Relaxed crystal structures

ZrNi3H4 (P-43m), relaxed in r2SCAN:
{"group": "P-43m", "cell": {"a": 4.03}, "sites": [["Zr", "1a", 0, 0, 0], ["Ni", "3c", 0, 0.5, 0.5], ["H", "4e", 0.2956, 0.2956, 0.2956]]}

Co2NiBe5 (I4/mmm), relaxed in r2SCAN:
{"group": "I4/mmm", "cell": {"a": 5.061, "c": 5.231}, "sites": [["Be", "2a", 0, 0, 0], ["Ni", "2b", 0, 0, 0.5], ["Co", "4c", 0, 0.5, 0], ["Be", "8f", 0.25, 0.25, 0.25]]}

Co2NiBe5 (P4/mmm), relaxed in PBEsol:
{"group": "P4/mmm", "cell": {"a": 3.62, "c": 5.082}, "sites": [["Be", "1a", 0, 0, 0], ["Co", "1c", 0.5, 0.5, 0], ["Co", "1b", 0, 0, 0.5], ["Ni", "1d", 0.5, 0.5, 0.5], ["Be", "4i", 0, 0.5, 0.252]]}

ScNiPH (P3m1), relaxed in r2SCAN:
{"group": "P3m1", "cell": {"a": 3.813, "c": 3.594}, "sites": [["Sc", "1a", 0, 0, 0], ["Ni", "1b", "1/3", "2/3", 0.5111], ["P", "1c", "2/3", "1/3", 0.4906], ["H", "1b", "1/3", "2/3", -0.0163]]}

ZrNiSiH (P-6m2), relaxed in PBEsol:
{"group": "P-6m2", "cell": {"a": 3.882, "c": 3.56}, "sites": [["Zr", "1a", 0, 0, 0], ["Ni", "1d", "1/3", "2/3", 0.5], ["Si", "1f", "2/3", "1/3", 0.5], ["H", "1c", "1/3", "2/3", 0]]}

TcNiH2 (R-3m), relaxed in r2SCAN:
{"group": "R-3m", "cell": {"a": 2.779, "c": 13.061}, "sites": [["Ni", "3a", 0, 0, 0], ["Tc", "3b", 0, 0, 0.5], ["H", "6c", 0, 0, 0.2531]]}

LaNiNH (Pmmm), relaxed in r2SCAN:
{"group": "Pmmm", "cell": {"a": 3.796, "b": 3.644, "c": 3.647}, "sites": [["Ni", "1a", 0, 0, 0], ["N", "1b", 0.5, 0, 0], ["H", "1e", 0, 0.5, 0], ["La", "1h", 0.5, 0.5, 0.5]]}

ThNiCH (Pmmm), relaxed in PBEsol:
{"group": "Pmmm", "cell": {"a": 3.754, "b": 3.653, "c": 3.632}, "sites": [["Ni", "1a", 0, 0, 0], ["C", "1b", 0.5, 0, 0], ["H", "1e", 0, 0.5, 0], ["Th", "1h", 0.5, 0.5, 0.5]]}

LaNiNH (P42/mmc), relaxed in r2SCAN:
{"group": "P4_2/mmc", "cell": {"a": 3.778, "c": 7.069}, "sites": [["La", "2e", 0, 0, 0.25], ["Ni", "2b", 0.5, 0.5, 0], ["N", "2c", 0, 0.5, 0], ["H", "2d", 0, 0.5, 0.5]]}

TiNiSiH (P-6m2), relaxed in PBEsol:
{"group": "P-6m2", "cell": {"a": 3.854, "c": 3.241}, "sites": [["Ti", "1a", 0, 0, 0], ["Ni", "1d", "1/3", "2/3", 0.5], ["Si", "1f", "2/3", "1/3", 0.5], ["H", "1c", "1/3", "2/3", 0]]}

HfNiSiH (P-6m2), relaxed in PBEsol:
{"group": "P-6m2", "cell": {"a": 3.871, "c": 3.509}, "sites": [["Hf", "1a", 0, 0, 0], ["Ni", "1d", "1/3", "2/3", 0.5], ["Si", "1f", "2/3", "1/3", 0.5], ["H", "1c", "1/3", "2/3", 0]]}

LiNiSi2 (Fm-3m), relaxed in r2SCAN:
{"group": "Fm-3m", "cell": {"a": 5.751}, "sites": [["Ni", "4a", 0, 0, 0], ["Li", "4b", 0.5, 0.5, 0.5], ["Si", "8c", 0.25, 0.25, 0.25]]}

ZrNiSiH (P3m1), relaxed in r2SCAN:
{"group": "P3m1", "cell": {"a": 3.88, "c": 3.646}, "sites": [["Zr", "1a", 0, 0, 0], ["Ni", "1b", "1/3", "2/3", 0.518], ["Si", "1c", "2/3", "1/3", 0.4921], ["H", "1b", "1/3", "2/3", 0.972]]}
